Relaxed point defects in Sr3Ba3Lu2Ir2O12 (R32)

Each is one defect in a periodic cell, named by the atoms that it adds and removes. Nearby atoms may have rearranged, and its site needn't be the most stable one. Unless it was free, the lattice is the bulk crystal's, which may come from another functional.

O in place of one Lu atom (Ba9Ir6Lu5O37Sr9, charge -1, atomic moments summing to 1.9 μB), loosely relaxed in r2SCAN:
66
Lattice="5.01 -8.6776 0 -5.01 -8.6776 0 0 0 -11.4562" pbc="T T T"
Sr -1.773 -14.268 -11.449
Sr 3.103 -11.899 -11.212
O 0.576 -13.025 -11.101
O -1.585 -11.239 -11.084
O 1.013 -10.306 -11.09
Ir 0.02 -5.803 -10.471
O -0.741 -15.733 -9.693
Lu -0.017 -11.532 -9.551
O 3.966 -10.086 -9.578
O -3.318 -8.845 -9.637
Ba 1.918 -8.354 -9.58
Ba -3.256 -6.167 -9.604
Ba 1.287 -2.829 -9.59
O -0.699 -7.311 -9.151
O 1.643 -5.596 -9.134
O -0.987 -4.468 -9.136
Ir -0.002 -0.015 -8.578
O 0.949 -12.842 -8.027
O -1.608 -11.729 -8.008
O 0.656 -10.071 -8.002
Lu -0.004 -5.793 -7.651
Sr -1.36 -14.403 -7.647
Sr 3.152 -11.311 -7.584
Sr -1.78 -8.975 -7.62
O -4.078 -7.379 -7.287
O 3.441 -8.489 -7.245
O 0.654 -1.493 -7.222
Ir -0.001 -11.545 -6.684
O -0.956 -7.124 -6.115
O 1.659 -5.946 -6.128
O -0.668 -4.274 -6.122
Ba 1.842 -14.136 -5.771
Ba -3.161 -11.855 -5.703
Lu -4.978 -8.665 -5.7
Ba 1.35 -8.652 -5.695
O -0.676 -13.055 -5.356
O 1.638 -11.371 -5.36
O -0.971 -10.184 -5.371
Ir 0.024 -5.775 -4.79
O 0.662 -15.809 -4.254
O -4.006 -9.875 -4.104
O 3.494 -8.816 -4.101
Sr -1.391 -3.004 -3.911
Lu -0.05 -11.522 -3.827
Sr -1.74 -8.321 -3.844
Sr 3.147 -5.986 -3.847
O -1.57 -5.587 -3.461
O 0.965 -4.471 -3.465
O 0.697 -7.225 -3.435
Ir -4.906 -8.501 -2.799
O 1.556 -11.764 -2.39
O -1.048 -12.818 -2.321
O -0.651 -9.988 -2.3
Ba 1.329 -14.379 -1.903
Lu 0.034 -5.755 -1.89
Ba -3.231 -11.193 -1.846
Ba 1.99 -9.022 -1.84
O -3.196 -8.34 -1.81
O 4.04 -7.144 -1.819
O -0.936 -2.301 -1.707
O -0.38 -1.014 -1.21
Ir -0.022 -11.524 -0.986
O 0.942 -7.108 -0.357
O -1.581 -5.92 -0.355
O 0.814 -4.396 -0.314
Sr -1.429 -8.635 -0.01

O in place of one Lu atom (Ba9Ir6Lu5O37Sr9, charge -3), loosely relaxed in r2SCAN:
66
Lattice="5.01 -8.6776 0 -5.01 -8.6776 0 0 0 -11.4562" pbc="T T T"
Sr -1.779 -14.26 -11.452
Sr 3.098 -11.922 -11.195
O 0.576 -13.034 -11.098
O -1.58 -11.261 -11.103
O 1.012 -10.318 -11.098
Ir 0.031 -5.796 -10.456
O -0.745 -15.698 -9.681
O -3.207 -8.87 -9.678
Lu -0.025 -11.539 -9.564
O 3.913 -10.176 -9.638
Ba 1.976 -8.38 -9.609
Ba -3.262 -6.225 -9.615
Ba 1.256 -2.762 -9.62
O -0.65 -7.306 -9.126
O 1.649 -5.587 -9.112
O -0.992 -4.491 -9.112
Ir 4.999 -8.686 -8.558
O 0.936 -12.856 -8.04
O -1.617 -11.719 -8.016
O 0.649 -10.075 -8.021
Sr -1.357 -14.442 -7.635
Sr 3.175 -11.278 -7.605
Sr -1.814 -8.947 -7.633
Lu 0.007 -5.787 -7.64
O -4.035 -7.365 -7.256
O 3.385 -8.492 -7.221
O 0.628 -1.502 -7.22
Ir -0.003 -11.548 -6.703
O -0.955 -7.11 -6.103
O 1.657 -5.944 -6.108
O -0.661 -4.267 -6.107
Ba 1.847 -14.137 -5.776
Lu 0.011 -17.332 -5.71
Ba -3.155 -11.849 -5.707
Ba 1.325 -8.656 -5.693
O -0.674 -13.058 -5.367
O 1.64 -11.376 -5.375
O -0.969 -10.196 -5.38
Ir 0.021 -5.772 -4.768
O 0.655 -15.792 -4.271
O -3.973 -9.885 -4.153
O 3.441 -8.788 -4.137
Sr -1.396 -2.994 -3.906
Lu -0.039 -11.533 -3.833
Sr -1.782 -8.345 -3.823
Sr 3.171 -6.014 -3.818
O 0.684 -7.224 -3.416
O -1.577 -5.582 -3.449
O 0.967 -4.465 -3.449
Ir 0.093 -17.182 -2.829
O 1.562 -11.797 -2.404
O -1.063 -12.794 -2.343
O -0.608 -10.001 -2.324
Ba 1.293 -14.456 -1.866
Lu 0.028 -5.746 -1.875
Ba -3.239 -11.134 -1.842
Ba 2.041 -9.002 -1.814
O -3.103 -8.331 -1.773
O 3.981 -7.075 -1.764
O -0.953 -2.312 -1.695
O -0.368 -0.981 -1.242
Ir -0.011 -11.536 -0.999
O 0.956 -7.089 -0.352
O -1.571 -5.911 -0.335
O 0.785 -4.371 -0.311
Sr -1.45 -8.633 -0.007

O in place of one Lu atom (Ba9Ir6Lu5O37Sr9, charge -5), loosely relaxed in r2SCAN:
66
Lattice="5.01 -8.6776 0 -5.01 -8.6776 0 0 0 -11.4562" pbc="T T T"
Sr 3.204 -11.569 -11.427
O 0.707 -12.931 -11.122
O -1.595 -11.358 -11.057
O 0.917 -10.173 -11.092
Ir 0.081 -5.8 -10.433
O -0.698 -15.626 -9.663
O -3.192 -8.849 -9.658
Lu 0.02 -11.51 -9.572
O 3.957 -10.079 -9.608
Ba 1.995 -8.309 -9.585
Ba -3.188 -6.154 -9.626
Ba 1.263 -2.772 -9.574
O -0.609 -7.293 -9.081
O 1.688 -5.491 -9.074
O -0.986 -4.458 -9.108
Ir 0.025 -17.298 -8.536
O 0.959 -12.814 -8.023
O -1.587 -11.672 -8.022
O 0.684 -10.052 -8.019
Sr -1.31 -14.386 -7.623
Sr 3.198 -11.267 -7.602
Sr -1.801 -8.909 -7.624
Lu 0.03 -5.745 -7.634
O 3.414 -8.41 -7.212
O -3.985 -7.314 -7.223
O 0.639 -1.448 -7.205
Ir 0.009 -11.512 -6.696
O -0.938 -7.101 -6.14
O 1.713 -5.881 -6.13
O -0.649 -4.247 -6.112
Lu 0.013 -17.277 -5.685
Ba -3.18 -11.842 -5.705
Ba 1.321 -8.621 -5.714
Ba -3.114 -5.405 -5.723
O -0.663 -13.02 -5.364
O -0.992 -10.159 -5.39
O 1.632 -11.335 -5.347
Ir 0.05 -5.801 -4.791
O 0.646 -15.739 -4.234
O -4.058 -9.926 -4.162
O 3.391 -8.727 -4.187
Lu -0.084 -11.468 -3.836
Sr -1.881 -8.376 -3.79
Sr 3.201 -5.992 -3.796
Sr -1.369 -2.768 -3.677
O -1.607 -5.957 -3.602
O 0.717 -7.233 -3.477
O 1.093 -4.522 -3.494
Ir 0.007 -17.2 -2.844
O 1.485 -11.464 -2.414
O -1.009 -12.774 -2.324
O -0.775 -9.988 -2.291
Ba 1.457 -14.375 -1.865
Lu -0.035 -5.661 -1.861
Ba -3.352 -11.153 -1.812
Ba 1.937 -8.825 -1.837
O -1.29 -4.064 -1.816
O -3.239 -8.384 -1.713
O 4.005 -7.066 -1.742
O -0.734 -1.36 -1.64
Ir -0.038 -11.457 -0.989
O 1.103 -7.009 -0.276
O -1.499 -6.31 -0.237
O 0.945 -4.387 -0.222
Sr -1.73 -14.208 -0.024
Sr -1.5 -8.708 -0.011

O in place of one Lu atom (Ba9Ir6Lu5O37Sr9, charge -2, atomic moments summing to 1 μB), loosely relaxed in r2SCAN:
66
Lattice="5.01 -8.6776 0 -5.01 -8.6776 0 0 0 -11.4562" pbc="T T T"
Sr 3.095 -11.915 -11.198
O 0.567 -13.038 -11.092
O -1.587 -11.255 -11.094
O 1.006 -10.318 -11.093
Ir 0.031 -5.803 -10.465
O -0.737 -15.75 -9.675
O -3.261 -8.867 -9.666
Lu -0.029 -11.539 -9.559
O 3.927 -10.155 -9.634
Ba 1.938 -8.384 -9.61
Ba -3.244 -6.199 -9.612
Ba 1.257 -2.797 -9.62
O -0.668 -7.308 -9.138
O 1.657 -5.605 -9.126
O -0.987 -4.489 -9.123
Ir 5.003 -8.682 -8.588
O 0.932 -12.856 -8.035
O -1.623 -11.714 -8.011
O 0.649 -10.074 -8.014
Sr -1.359 -14.42 -7.631
Sr 3.166 -11.292 -7.604
Sr -1.793 -8.95 -7.626
Lu 0.009 -5.79 -7.645
O -4.053 -7.372 -7.266
O 3.426 -8.502 -7.236
O 0.631 -1.46 -7.237
Ir -0.007 -11.546 -6.697
O -0.949 -7.113 -6.109
O 1.663 -5.943 -6.115
O -0.656 -4.266 -6.116
Ba 1.85 -14.131 -5.775
Ba -3.161 -11.84 -5.706
Ba 1.338 -8.656 -5.692
Lu -4.986 -8.639 -5.685
O -0.68 -13.054 -5.363
O 1.635 -11.375 -5.37
O -0.968 -10.188 -5.377
Ir 0.026 -5.771 -4.775
O 0.657 -15.783 -4.259
O -3.975 -9.868 -4.135
O 3.461 -8.784 -4.12
Sr -1.401 -3.006 -3.906
Lu -0.047 -11.529 -3.829
Sr -1.758 -8.336 -3.825
Sr 3.161 -5.997 -3.817
O -1.573 -5.585 -3.455
O 0.965 -4.462 -3.456
O 0.693 -7.224 -3.423
Ir 0.1 -17.175 -2.819
O 1.555 -11.785 -2.394
O -1.062 -12.803 -2.331
O -0.625 -9.998 -2.308
Ba 1.303 -14.423 -1.873
Lu 0.032 -5.75 -1.881
Ba -3.232 -11.158 -1.842
Ba 2.023 -9.014 -1.815
O -3.143 -8.331 -1.779
O 4.012 -7.106 -1.773
O -0.955 -2.306 -1.697
O -0.363 -0.993 -1.238
Ir -0.021 -11.535 -0.99
O 0.955 -7.098 -0.357
O -1.571 -5.917 -0.341
O 0.802 -4.386 -0.314
Sr -1.442 -8.639 -0.015
Sr 3.226 -5.586 -0.001

O in place of one Lu atom (Ba9Ir6Lu5O37Sr9, charge -4, atomic moments summing to 0.9 μB), loosely relaxed in r2SCAN:
66
Lattice="5.01 -8.6776 0 -5.01 -8.6776 0 0 0 -11.4562" pbc="T T T"
Sr -1.506 -8.709 -11.453
Sr 3.169 -11.569 -11.386
O 0.712 -12.926 -11.114
O -1.592 -11.352 -11.057
O 0.913 -10.173 -11.093
Ir 0.092 -5.806 -10.444
O -0.692 -15.654 -9.671
O -3.215 -8.848 -9.661
Lu 0.013 -11.507 -9.563
O 3.973 -10.059 -9.632
Ba 1.978 -8.309 -9.573
Ba -3.183 -6.154 -9.619
Ba 1.268 -2.784 -9.572
O -0.622 -7.289 -9.09
O 1.687 -5.503 -9.078
O -0.983 -4.456 -9.131
Ir 0.018 -17.302 -8.54
O 0.959 -12.814 -8.018
O -1.592 -11.68 -8.017
O 0.677 -10.056 -8.01
Sr -1.318 -14.386 -7.633
Sr 3.184 -11.271 -7.614
Sr -1.805 -8.912 -7.628
Lu 0.022 -5.742 -7.64
O 3.403 -8.422 -7.218
O -4.005 -7.319 -7.222
O 0.636 -1.451 -7.209
Ir 0.004 -11.517 -6.69
O -0.948 -7.096 -6.135
O 1.704 -5.887 -6.134
O -0.66 -4.244 -6.119
Lu -0.004 -17.294 -5.721
Ba 1.879 -14.097 -5.729
Ba -3.182 -11.838 -5.711
Ba 1.315 -8.622 -5.716
O -0.667 -13.031 -5.357
O -1 -10.161 -5.382
O 1.629 -11.343 -5.346
Ir 0.043 -5.789 -4.797
O 0.662 -15.813 -4.198
O 3.403 -8.714 -4.172
O -4.095 -9.904 -4.131
Lu -0.085 -11.473 -3.836
Sr -1.848 -8.344 -3.788
Sr 3.173 -5.974 -3.813
Sr -1.379 -2.837 -3.707
O -1.61 -5.885 -3.596
O 0.696 -7.223 -3.473
O 1.089 -4.509 -3.504
Ir -0.001 -17.207 -2.812
O 1.494 -11.476 -2.411
O -1.001 -12.791 -2.317
O -0.772 -9.987 -2.288
Ba 1.493 -14.321 -1.85
Ba 1.888 -8.836 -1.852
Ba -3.321 -11.188 -1.808
O 4.06 -7.078 -1.774
Lu -0.021 -5.646 -1.848
O -1.218 -3.997 -1.773
O -3.259 -8.371 -1.722
O -0.708 -1.309 -1.678
Ir -0.036 -11.461 -0.985
O 1.118 -7.018 -0.285
O -1.491 -6.31 -0.254
O 1.006 -4.414 -0.22
Sr -1.713 -14.211 -0.01

O in place of one Ir atom (Ba9Ir5Lu6O37Sr9, charge -3), loosely relaxed in r2SCAN:
66
Lattice="5.01 -8.6776 0 -5.01 -8.6776 0 0 0 -11.4562" pbc="T T T"
Lu 5 -8.666 -11.295
O 0.722 -12.981 -11.13
O -1.619 -11.495 -11.141
O 0.838 -10.207 -11.123
Ir -0.001 -5.762 -10.478
O -3.206 -8.89 -10.171
O -0.713 -15.666 -10.132
O 3.897 -10.114 -10.12
Lu -0.035 -11.567 -9.606
Ba 1.993 -8.335 -9.526
Ba -3.241 -6.221 -9.506
Ba 1.223 -2.741 -9.492
O -0.617 -7.275 -9.146
O 1.632 -5.541 -9.144
O -1.019 -4.465 -9.148
O 0.924 -12.839 -8.058
O -1.594 -11.742 -8.044
O 0.638 -10.092 -8.05
Sr 2.977 -11.342 -7.782
Sr -1.277 -14.543 -7.719
Sr -1.69 -8.897 -7.694
Lu 0.007 -5.746 -7.62
O -3.756 -9.855 -7.255
O 3.27 -8.253 -7.178
O -4.044 -7.122 -7.183
O 0.089 -2.053 -6.982
Ir -0.012 -11.554 -6.711
O -0.93 -7.137 -6.108
O 1.636 -5.884 -6.085
O -0.758 -4.338 -6.08
Lu -0.009 -17.268 -5.993
Ba 1.848 -14.106 -5.656
Ba -3.101 -11.902 -5.668
Ba 1.313 -8.648 -5.685
O 1.642 -11.347 -5.377
O -0.964 -10.221 -5.353
O -0.654 -13.063 -5.345
Ir -0.01 -5.793 -4.752
O 0.573 -15.87 -4.229
O -4.029 -9.925 -4.218
O 3.421 -8.871 -4.217
Sr -1.273 -2.745 -3.956
Sr -1.947 -8.408 -3.887
Sr 3.233 -6.134 -3.864
Lu 0.013 -11.544 -3.845
O 0.786 -7.193 -3.413
O -1.612 -5.781 -3.407
O 0.84 -4.412 -3.43
Ir -0.005 -17.344 -2.897
O -0.966 -12.909 -2.362
O 1.664 -11.716 -2.355
O -0.697 -10.04 -2.352
Ba 1.276 -14.506 -1.874
Ba -3.199 -11.195 -1.884
Ba 1.908 -8.98 -1.873
Lu 0.004 -5.777 -1.9
O -3.357 -8.468 -1.595
O 4.01 -7.334 -1.574
O -0.655 -1.515 -1.572
Ir -0.008 -11.558 -1.01
O 0.989 -7.033 -0.357
O -1.591 -5.984 -0.364
O 0.602 -4.274 -0.36
Sr -1.313 -8.637 -0.088
Sr 3.138 -5.464 -0.069
Sr -1.832 -3.204 -0.079

O in place of one Ir atom (Ba9Ir5Lu6O37Sr9, charge -5), loosely relaxed in r2SCAN:
66
Lattice="5.01 -8.6776 0 -5.01 -8.6776 0 0 0 -11.4562" pbc="T T T"
Lu -4.98 -8.65 -11.319
O 0.764 -12.964 -11.12
O -1.588 -11.472 -11.109
O 0.88 -10.203 -11.118
Ir 0.042 -5.781 -10.527
O -0.663 -15.647 -10.165
O -3.171 -8.88 -10.197
O 3.937 -10.111 -10.144
Lu 0.03 -11.552 -9.574
Ba 2.069 -8.337 -9.502
Ba -3.21 -6.225 -9.536
Ba 1.272 -2.73 -9.524
O -0.582 -7.336 -9.229
O 1.675 -5.558 -9.194
O -0.953 -4.518 -9.201
O -1.557 -11.728 -8.09
O 0.933 -12.888 -8.035
O 0.765 -10.15 -8.023
Sr 3.14 -11.407 -7.808
Sr -1.291 -14.385 -7.716
Sr -1.88 -8.913 -7.694
Lu 0.053 -5.864 -7.669
O -3.911 -10.093 -7.357
O 3.334 -7.944 -7.251
O -3.718 -7.273 -7.254
Ir -0.018 -11.592 -6.691
O -0.714 -4.441 -6.22
O -0.835 -7.218 -6.112
O 1.64 -5.886 -6.113
Lu 0.006 -0.026 -6.103
O 3.776 -10.368 -5.975
Ba 1.755 -3.144 -5.753
Ba 1.498 -8.798 -5.733
Ba -3.148 -5.479 -5.695
O -0.761 -13.074 -5.38
O -0.995 -10.263 -5.35
O 1.487 -11.53 -5.233
Ir 0.009 -5.817 -4.802
O 0.613 -15.821 -4.212
O -3.937 -9.851 -4.174
O 3.369 -8.605 -4.021
Sr -1.319 -2.717 -3.994
Sr -1.883 -8.394 -3.929
Sr 3.201 -6.133 -3.929
Lu -0.083 -11.583 -3.816
O 0.838 -4.401 -3.465
O 0.732 -7.224 -3.44
O -1.606 -5.781 -3.449
Ir 0.038 -17.275 -2.87
O -0.986 -12.934 -2.3
O 1.641 -11.713 -2.326
O -0.691 -10.031 -2.324
Lu 0.013 -5.773 -1.956
Ba 1.299 -14.495 -1.9
Ba -3.203 -11.173 -1.908
Ba 1.917 -8.968 -1.887
O -3.281 -8.459 -1.583
O 4.039 -7.3 -1.542
O -0.628 -1.468 -1.55
Ir 0.005 -11.55 -0.986
O 1.031 -7.03 -0.416
O -1.558 -5.982 -0.401
O 0.619 -4.277 -0.405
Sr -1.855 -14.131 -0.079
Sr -1.263 -8.634 -0.086
Sr -1.799 -3.192 -0.104

O in place of one Ir atom (Ba9Ir5Lu6O37Sr9, charge -4, atomic moments summing to 0.9 μB), loosely relaxed in r2SCAN:
66
Lattice="5.01 -8.6776 0 -5.01 -8.6776 0 0 0 -11.4562" pbc="T T T"
Lu -5.002 -8.671 -11.293
O 0.76 -12.962 -11.124
O -1.588 -11.479 -11.106
O 0.866 -10.197 -11.12
Ir 0.037 -5.782 -10.527
O -0.673 -15.657 -10.182
O -3.182 -8.882 -10.229
O 3.924 -10.117 -10.137
Lu 0.034 -11.548 -9.568
Ba 2.052 -8.336 -9.492
Ba -3.21 -6.217 -9.54
Ba 1.275 -2.74 -9.526
O -0.586 -7.334 -9.23
O 1.668 -5.555 -9.197
O -0.959 -4.514 -9.197
O -1.558 -11.724 -8.086
O 0.939 -12.878 -8.027
O 0.767 -10.144 -8.011
Sr 3.158 -11.395 -7.764
Sr -1.299 -14.372 -7.728
Sr -1.861 -8.923 -7.705
Lu 0.046 -5.857 -7.671
O -3.92 -10.094 -7.366
O -3.695 -7.273 -7.267
O 3.341 -7.942 -7.245
Ir -0.021 -11.586 -6.688
Lu -4.986 -8.681 -6.157
O -0.715 -4.434 -6.202
O -0.821 -7.22 -6.109
O 1.644 -5.874 -6.116
O 3.796 -10.341 -5.899
Ba 1.5 -8.797 -5.736
Ba -3.15 -5.476 -5.704
Ba 1.751 -3.134 -5.749
O -0.763 -13.069 -5.38
O -1.002 -10.255 -5.348
O 1.488 -11.523 -5.235
Ir 0.022 -5.816 -4.801
O 0.593 -15.828 -4.232
O -3.945 -9.809 -4.128
O 3.416 -8.647 -3.982
Sr 3.189 -6.096 -3.951
Sr -1.345 -2.807 -3.972
Sr -1.832 -8.374 -3.945
Lu -0.088 -11.58 -3.817
O 0.849 -4.4 -3.463
O 0.77 -7.226 -3.449
O -1.597 -5.782 -3.449
Ir 0.027 -17.284 -2.9
O -0.991 -12.939 -2.303
O 1.634 -11.712 -2.326
O -0.704 -10.023 -2.321
Lu 0.025 -5.778 -1.954
Ba 1.305 -14.465 -1.904
Ba -3.19 -11.194 -1.887
Ba 1.887 -8.986 -1.86
O -3.347 -8.455 -1.644
O 4.075 -7.341 -1.579
O -0.633 -1.468 -1.579
Ir -0.003 -11.55 -0.985
O 1.037 -7.031 -0.412
O -1.559 -5.993 -0.41
O 0.615 -4.28 -0.405
Sr -1.856 -14.129 -0.075
Sr -1.268 -8.633 -0.085
Sr -1.803 -3.202 -0.088

Ba in place of one O atom (Ba10Ir6Lu6O35Sr9, charge +2), loosely relaxed in r2SCAN:
66
Lattice="5.01 -8.6776 0 -5.01 -8.6776 0 0 0 -11.4562" pbc="T T T"
Lu 4.769 -8.682 -11.415
O 0.585 -13.091 -11.211
O -1.57 -11.391 -11.085
O 1.112 -10.433 -11.066
Ir -0.064 -5.818 -10.479
Sr -0.723 -9.043 -10.43
O -3.358 -8.787 -10.283
O -0.695 -15.796 -9.895
O 4 -10.018 -9.887
Lu 0.042 -11.762 -9.556
Ba -3.169 -6.097 -9.552
Ba 1.295 -2.889 -9.583
Ba 2.005 -8.281 -9.456
O 1.603 -5.641 -9.178
O -0.968 -4.4 -9.176
O -0.747 -7.223 -8.995
Ir -4.955 -8.666 -8.62
O 0.493 -10.079 -8.174
O -1.622 -11.824 -8.072
O 0.95 -12.921 -7.991
Sr -1.339 -14.424 -7.602
Sr 3.194 -11.285 -7.635
Lu -0.012 -5.709 -7.61
Sr -1.946 -8.958 -7.511
O 3.499 -8.523 -7.331
O -4.047 -7.39 -7.261
O 0.687 -1.446 -7.286
Ir -0.041 -11.565 -6.75
O -1.004 -7.085 -6.145
O 1.643 -5.928 -6.116
O -0.707 -4.223 -6.083
Ba 1.299 -8.667 -5.867
Ba 1.829 -14.104 -5.735
Lu 4.977 -8.687 -5.652
Ba 1.817 -3.208 -5.72
O -1.011 -10.197 -5.482
O -0.683 -13.06 -5.379
O 1.591 -11.361 -5.412
Ir -0.024 -5.785 -4.78
O 3.279 -8.925 -4.374
O 0.652 -15.875 -4.165
Sr -1.814 -8.339 -4.227
O -3.987 -9.932 -4.137
Lu -0.062 -11.496 -3.908
Sr 3.132 -6.118 -3.866
Sr -1.394 -2.77 -3.876
O 0.629 -7.273 -3.5
O -1.614 -5.733 -3.43
O 0.924 -4.514 -3.449
Ir -4.831 -8.631 -2.713
O -1.042 -12.823 -2.372
O 1.589 -11.67 -2.405
O -0.759 -10.006 -2.382
Ba 1.162 -14.239 -2.075
Ba 1.839 -8.989 -1.991
Ba -3.233 -11.36 -1.931
Lu 0.007 -5.811 -1.921
O 4.022 -7.293 -1.501
O -0.664 -1.516 -1.502
Ba -2.23 -8.23 -1.24
Ir -0.022 -11.53 -1.012
O -1.668 -5.818 -0.418
O 0.744 -7.251 -0.32
O 0.705 -4.427 -0.343
Sr -1.842 -14.148 -0.012
Sr -1.83 -3.2 -0.008

Ba in place of one O atom (Ba10Ir6Lu6O35Sr9, charge +4), loosely relaxed in r2SCAN:
66
Lattice="5.01 -8.6776 0 -5.01 -8.6776 0 0 0 -11.4562" pbc="T T T"
Sr 3.149 -11.895 -11.428
Sr 3.15 -5.466 -11.419
Lu 4.603 -8.688 -11.338
O 0.643 -13.038 -11.2
O -1.569 -11.366 -11.061
O 1.09 -10.37 -11.052
Sr -0.762 -8.897 -10.782
Ir -0.053 -5.838 -10.494
O -3.469 -8.787 -10.431
O -0.772 -15.799 -9.848
O 3.93 -10.039 -9.834
Ba -3.195 -6.12 -9.566
Ba 1.309 -2.872 -9.581
Lu 0.046 -11.685 -9.531
Ba 1.907 -8.302 -9.349
O 1.587 -5.577 -9.221
O -1.002 -4.448 -9.225
O -0.706 -7.278 -9.063
Ir -4.968 -8.676 -8.626
O 0.591 -10.108 -8.055
O 0.952 -12.909 -7.978
O -1.585 -11.797 -8.027
Sr -1.333 -14.393 -7.615
Sr 3.169 -11.321 -7.645
Sr -1.832 -9.003 -7.593
Lu -0.016 -5.723 -7.644
O 3.542 -8.544 -7.269
O -3.98 -7.42 -7.298
O 0.746 -1.447 -7.325
Ir -0.002 -11.568 -6.696
O -0.932 -7.11 -6.189
O 1.651 -5.941 -6.142
O -0.691 -4.25 -6.103
Ba 1.833 -14.119 -5.758
Ba 1.399 -8.665 -5.794
Lu -4.922 -8.693 -5.738
Ba 1.837 -3.212 -5.744
O -0.969 -10.172 -5.456
O -0.652 -13.048 -5.305
O 1.624 -11.35 -5.344
Ir 0.002 -5.796 -4.806
Sr -1.683 -8.283 -4.272
O 3.473 -8.753 -4.166
O 0.757 -15.958 -4.145
O -4.132 -10.038 -4.141
Lu -0.076 -11.444 -3.868
Sr 3.125 -6.033 -3.87
Sr -1.357 -2.917 -3.865
O 0.65 -7.291 -3.521
O -1.598 -5.697 -3.437
O 0.936 -4.554 -3.45
Ir 4.991 -8.707 -2.839
O 1.579 -11.615 -2.378
O -1.056 -12.778 -2.339
O -0.853 -9.914 -2.242
Ba 1.149 -14.114 -2.116
Ba -3.256 -11.441 -1.907
Ba 1.795 -8.98 -1.947
Lu 0.006 -5.872 -1.926
O 4.091 -7.28 -1.52
O -0.7 -1.513 -1.493
Ba -2.63 -8.208 -1.413
Ir -0.033 -11.494 -0.977
O -1.628 -6.177 -0.382
O 0.59 -4.407 -0.37
O 0.926 -7.166 -0.292

Ba in place of one O atom (Ba10Ir6Lu6O35Sr9, charge -2, atomic moments summing to 1.1 μB), loosely relaxed in r2SCAN:
66
Lattice="5.01 -8.6776 0 -5.01 -8.6776 0 0 0 -11.4562" pbc="T T T"
Sr -1.821 -14.198 -11.449
Lu -4.906 -8.662 -11.422
O 0.693 -13.07 -11.163
O -1.546 -11.648 -11.056
O 0.988 -10.372 -11.082
Sr -1.229 -9.235 -10.453
Ir 0.013 -5.721 -10.52
O -0.701 -15.809 -9.873
O 4.009 -10.025 -9.91
O -3.411 -8.864 -9.619
Ba 1.886 -8.351 -9.59
Ba -3.127 -6.145 -9.621
Ba 1.276 -2.904 -9.57
Lu 0.056 -11.752 -9.541
O 1.642 -5.659 -9.165
O -0.973 -4.395 -9.174
O -0.686 -7.251 -9.129
Ir 4.889 -8.667 -8.534
O 0.556 -10.136 -8.107
O 0.972 -12.936 -8.003
O -1.616 -11.827 -8.05
Lu -0.025 -5.752 -7.667
Sr -1.368 -14.501 -7.638
Sr 3.142 -11.267 -7.637
Sr -2.035 -8.961 -7.497
O 3.255 -8.451 -7.283
O 0.772 -16.002 -7.247
O 0.468 -1.513 -7.241
Ir -0.034 -11.612 -6.726
O -1.005 -7.096 -6.181
O 1.628 -5.91 -6.161
O -0.752 -4.258 -6.145
Ba 1.219 -8.67 -5.797
Ba 1.791 -3.203 -5.766
Ba 1.81 -14.144 -5.748
Lu 4.876 -8.694 -5.68
O -0.715 -13.104 -5.382
O 1.61 -11.424 -5.406
O -1.009 -10.283 -5.43
Ir -0.007 -5.758 -4.824
O 3.207 -9.039 -4.35
Sr -2.101 -8.425 -4.33
O 0.547 -15.856 -4.203
O -4.102 -9.99 -4.174
Lu -0.006 -11.583 -3.879
Sr 3.181 -6.109 -3.875
Sr -1.359 -2.802 -3.86
O 0.848 -7.115 -3.491
O -1.59 -5.692 -3.461
O 0.905 -4.385 -3.542
Ir -4.908 -8.65 -2.77
O -0.996 -12.913 -2.363
O 1.651 -11.659 -2.356
O -0.665 -10.102 -2.432
Ba 1.21 -14.349 -1.991
Ba 1.9 -8.953 -1.958
Lu 0.096 -5.641 -1.967
Ba -3.145 -11.222 -1.91
O 4.069 -7.327 -1.469
O -0.625 -1.486 -1.473
Ba -1.691 -7.971 -1.404
Ir 0.003 -11.594 -1.012
O 0.981 -7 -0.412
O -1.545 -5.545 -0.447
O 0.787 -4.299 -0.343
Sr 3.181 -11.785 -0.031

Ba in place of one O atom (Ba10Ir6Lu6O35Sr9, charge -4), loosely relaxed in r2SCAN:
66
Lattice="5.01 -8.6776 0 -5.01 -8.6776 0 0 0 -11.4562" pbc="T T T"
Sr -1.683 -14.149 -11.42
Lu -4.76 -8.564 -11.37
Sr -1.172 -8.577 -11.384
O 0.747 -13.068 -11.087
O -1.602 -11.594 -11.101
O 0.852 -10.27 -11.012
Ir 0.163 -5.525 -10.595
O 4.034 -9.966 -9.977
O -3.008 -8.894 -10.003
O -0.641 -15.762 -9.913
Ba 1.936 -8.29 -9.616
Ba 1.326 -2.789 -9.556
Lu 0.003 -11.647 -9.527
Ba -3.095 -6.141 -9.54
O 1.743 -5.441 -9.17
O -1.009 -4.331 -9.248
O -0.479 -7.669 -8.728
Ir 4.825 -8.651 -8.547
O 1.003 -10.384 -8.088
O 0.776 -13.052 -7.983
O -1.575 -11.506 -7.994
Lu -0.088 -5.729 -7.858
Sr 3.252 -11.287 -7.593
Sr -2.136 -8.976 -7.647
Sr -1.346 -14.557 -7.494
O -4.131 -7.399 -7.266
O 0.57 -1.489 -7.322
Ir 0.033 -11.615 -6.664
Ba 0.953 -8.404 -6.524
O 1.462 -5.746 -6.393
O -0.758 -4.342 -6.161
O -1.178 -7.078 -6.123
Ba 1.814 -3.196 -5.777
Ba 1.776 -14.246 -5.714
Lu 4.989 -8.694 -5.71
O 3.256 -7.551 -5.689
O -0.798 -13.028 -5.335
O 1.596 -11.702 -5.255
O -0.849 -10.183 -5.332
Ir 0.024 -5.87 -4.902
Ba 2.316 -9.493 -4.171
O 0.765 -15.986 -4.131
O -4.087 -10.045 -4.127
Sr -1.124 -3.307 -3.856
Lu -0.059 -11.588 -3.775
Sr 3.259 -6.105 -3.816
Sr -1.796 -8.414 -3.746
O 0.749 -7.41 -3.587
O 1.248 -4.691 -3.648
O -1.549 -5.887 -3.515
Ir 4.922 -8.698 -2.841
O -0.93 -12.924 -2.265
O 1.657 -11.622 -2.341
O -0.673 -10.082 -2.242
Lu 0.039 -5.783 -2.006
Ba 1.442 -14.485 -1.909
Ba -3.244 -11.189 -1.866
O -0.384 -3.813 -1.735
O 4.18 -7.25 -1.47
Ba 1.973 -8.881 -1.378
O -3.04 -8.377 -1.318
O -0.649 -1.26 -1.247
Ir 0.016 -11.589 -0.954
O 1.199 -6.78 -0.374
O -1.464 -6.017 -0.338
Sr -1.802 -3.175 -0.033
